Relaxed surfaces of Na6ZnBr8 (Fm-3m)

Miller indices refer to the conventional cell with roughly a = 12.0 Å. A slab's termination, or an adsorbate's site, needn't be the most stable one. Unless it was free, the lattice is the bulk crystal's, which may come from another functional.

A (100) slab (16 Br, 12 Na and 2 Zn atoms), relaxed in r2SCAN+rVV10 with the first 15 atoms held:
30
Lattice="8.2604 0 0 0 8.2604 0 0 0 23.8444" pbc="T T F"
Na 4.13 0 10.593
Br 2.251 2.251 10.593
Br 6.009 2.251 10.593
Na 0 4.13 10.593
Zn 4.13 4.13 10.593
Br 2.251 6.009 10.593
Br 6.009 6.009 10.593
Br 4.13 4.13 13.251
Br 4.13 0 13.514
Na 2.065 2.065 13.514
Na 6.195 2.065 13.514
Br 0 4.13 13.514
Na 2.065 6.195 13.514
Na 6.195 6.195 13.514
Br 0 0 13.777
Br 0 0 7.294
Br 4.13 0 7.608
Br 0 4.13 7.608
Na 2.005 2.005 7.726
Na 6.256 2.005 7.726
Na 2.005 6.256 7.726
Na 6.256 6.256 7.726
Br 4.13 4.13 7.911
Zn 0 0 16.24
Na 4.13 0 16.492
Br 1.815 1.815 16.549
Br 6.446 1.815 16.549
Na 0 4.13 16.492
Br 1.815 6.446 16.549
Br 6.446 6.446 16.549

A (110) slab (24 Br, 18 Na and 3 Zn atoms), relaxed in r2SCAN+rVV10:
45
Lattice="8.2604 0 0 0 11.6819 0 0 0 27.5824" pbc="T T F"
Br 6.346 0 7.404
Br 6.315 5.841 7.667
Na 6.139 2.768 7.762
Na 6.139 8.914 7.762
Br 4.02 3.57 9.543
Br 4.02 8.112 9.543
Na 8.127 0 9.634
Br 8.232 2.925 9.647
Br 8.232 8.757 9.647
Na 0.175 5.841 9.702
Zn 4.849 5.841 9.706
Na 6.157 2.889 11.694
Na 1.995 2.985 11.731
Br 6.227 5.841 11.728
Na 1.995 8.696 11.731
Na 6.157 8.793 11.694
Br 2.029 5.841 11.779
Br 1.831 0 11.869
Br 6.271 0 11.888
Na 4.042 0 13.791
Zn 8.202 0 13.791
Br 8.192 2.576 13.791
Br 4.107 2.917 13.791
Na 4.01 5.841 13.791
Br 4.107 8.765 13.791
Br 8.192 9.106 13.791
Br 1.831 0 15.714
Br 6.271 0 15.695
Br 2.029 5.841 15.804
Na 6.157 2.889 15.888
Na 1.995 2.985 15.852
Br 6.227 5.841 15.854
Na 1.995 8.696 15.852
Na 6.157 8.793 15.888
Na 8.127 0 17.948
Br 8.232 2.925 17.935
Na 0.175 5.841 17.88
Zn 4.849 5.841 17.877
Br 8.232 8.757 17.935
Br 4.02 3.57 18.039
Br 4.02 8.112 18.039
Na 6.139 2.768 19.821
Na 6.139 8.914 19.821
Br 6.315 5.841 19.915
Br 6.346 0 20.178

A (210) slab (32 Br, 24 Na and 4 Zn atoms), relaxed in r2SCAN+rVV10 with the first 28 atoms held:
60
Lattice="11.6819 0 0 -5.841 13.0608 0 0 0 24.3153" pbc="T T F"
Na 0 1.306 10.14
Br 2.92 1.306 10.14
Na 5.841 1.306 10.14
Br 8.761 1.306 10.14
Na -2.92 7.836 10.14
Na 2.92 7.836 10.14
Br 0 8.072 10.257
Br 5.841 4.036 11.211
Na 2.92 3.918 11.446
Na 8.761 3.918 11.446
Br -2.658 10.449 11.446
Zn 0 10.449 11.446
Br 2.658 10.449 11.446
Br 0 3.801 11.681
Br 0 12.826 12.634
Na 2.92 0 12.752
Na 8.761 0 12.752
Br -2.92 6.53 12.752
Na 0 6.53 12.752
Br 2.92 6.53 12.752
Na 5.841 6.53 12.752
Br 0 0.235 12.869
Br 0 9.26 13.823
Zn 0 2.612 14.058
Br 2.658 2.612 14.058
Br 9.024 2.612 14.058
Na -2.92 9.143 14.058
Na 2.92 9.143 14.058
Br 5.841 2.624 7.512
Br -2.88 9.186 7.48
Br 2.88 9.186 7.48
Na 0 9.179 7.615
Na 2.753 2.806 7.662
Na 8.929 2.806 7.662
Br 0 2.917 7.654
Na 5.841 9.265 7.806
Br 5.841 11.979 8.534
Br 3.538 5.378 8.562
Br 8.144 5.378 8.562
Zn 5.841 4.746 8.869
Na -3.039 11.638 8.891
Na 3.039 11.638 8.891
Br 0 11.675 9.065
Br 5.841 7.864 10.23
Br 5.841 9.096 14.054
Br 5.841 5.096 15.21
Br 0 4.969 15.253
Na 5.841 11.797 15.329
Na 2.884 5.288 15.353
Na 8.798 5.288 15.353
Br -2.945 11.683 15.374
Br 2.945 11.683 15.374
Na 0 11.829 15.38
Zn 5.841 7.45 15.953
Br 0 1.432 16.443
Na 3.045 1.178 16.522
Na 8.637 1.178 16.522
Br 3.633 7.742 16.792
Br 8.049 7.742 16.792
Br 5.841 1.138 16.925

A (311) slab (48 Br, 36 Na and 6 Zn atoms), relaxed in r2SCAN+rVV10 with the first 36 atoms held:
90
Lattice="14.3074 0 0 4.7691 15.8174 0 0 0 25.3867" pbc="T T F"
Na 11.923 2.876 10.932
Na 5.961 6.83 10.932
Na 13.115 6.83 10.932
Na 14.307 10.785 10.932
Na 8.346 14.739 10.932
Na 15.5 14.739 10.932
Br 13.222 0.327 11.575
Br 15.607 8.236 11.575
Br 14.307 4.314 11.813
Br 16.692 12.223 11.813
Br 6.069 0.133 11.892
Br 7.368 4.443 11.892
Br 8.453 8.042 11.892
Br 9.753 12.352 11.892
Na 1.192 1.797 12.693
Na 8.346 1.797 12.693
Na 2.385 5.752 12.693
Zn 9.538 5.752 12.693
Na 3.577 9.706 12.693
Na 10.731 9.706 12.693
Na 4.769 13.66 12.693
Zn 11.923 13.66 12.693
Br 10.623 3.462 13.495
Br 11.708 7.06 13.495
Br 13.008 11.371 13.495
Br 14.093 14.969 13.495
Br 4.769 7.19 13.574
Br 7.154 15.098 13.574
Br 3.469 3.268 13.812
Br 5.854 11.176 13.812
Na 4.769 0.719 14.454
Na 5.961 4.673 14.454
Na 13.115 4.673 14.454
Na 7.154 8.628 14.454
Na 8.346 12.582 14.454
Na 15.5 12.582 14.454
Br 9.787 9.812 7.298
Na 12.823 8.975 7.486
Br 6.446 2.305 7.626
Na 4.023 1.121 7.899
Na 6.988 9.294 8.001
Br 13.899 1.777 8.076
Br 14.149 6.444 8.245
Br 15.749 9.844 8.163
Br 7.293 6.567 8.335
Br 9.607 14.325 8.307
Br 16.679 14.253 8.316
Na 7.206 0.044 9.133
Na 8.172 3.898 9.111
Na 1.263 3.826 9.245
Zn 16.067 7.689 9.216
Na 3.584 11.832 9.207
Na 10.616 11.885 9.162
Zn 18.532 15.522 9.226
Na 9.659 7.748 9.266
Br 3.367 5.945 9.501
Br 5.829 13.742 9.711
Br 9.587 1.457 10.073
Br 5.06 9.583 10.066
Br 12.017 9.343 10.15
Br 2.781 1.7 10.304
Br 10.665 5.367 10.296
Br 13.006 13.277 10.27
Br 8.386 6.062 15.085
Br 10.811 13.933 15.118
Br 15.234 6.735 15.167
Br 9.461 10.112 15.233
Br 7.12 2.202 15.301
Br 17.91 14.142 15.308
Br 14.68 2.492 15.691
Br 17.176 10.37 15.892
Na 10.558 7.484 16.116
Zn 2.698 3.049 16.167
Na 3.469 7.47 16.167
Zn 5.168 11.002 16.168
Na 12.027 11.443 16.228
Na 5.945 15.473 16.164
Na 9.635 3.477 16.268
Na 13.043 15.529 16.259
Br 3.533 0.968 17.08
Br 11.842 5.185 17.062
Br 6.075 8.883 17.135
Br 14.225 12.938 17.06
Br 3.81 4.851 17.245
Br 6.655 12.577 17.244
Na 13.622 7.261 17.423
Na 16.283 14.734 17.472
Br 10.13 1.197 17.778
Na 8.589 10.238 17.903
Br 11.568 9.273 18.101
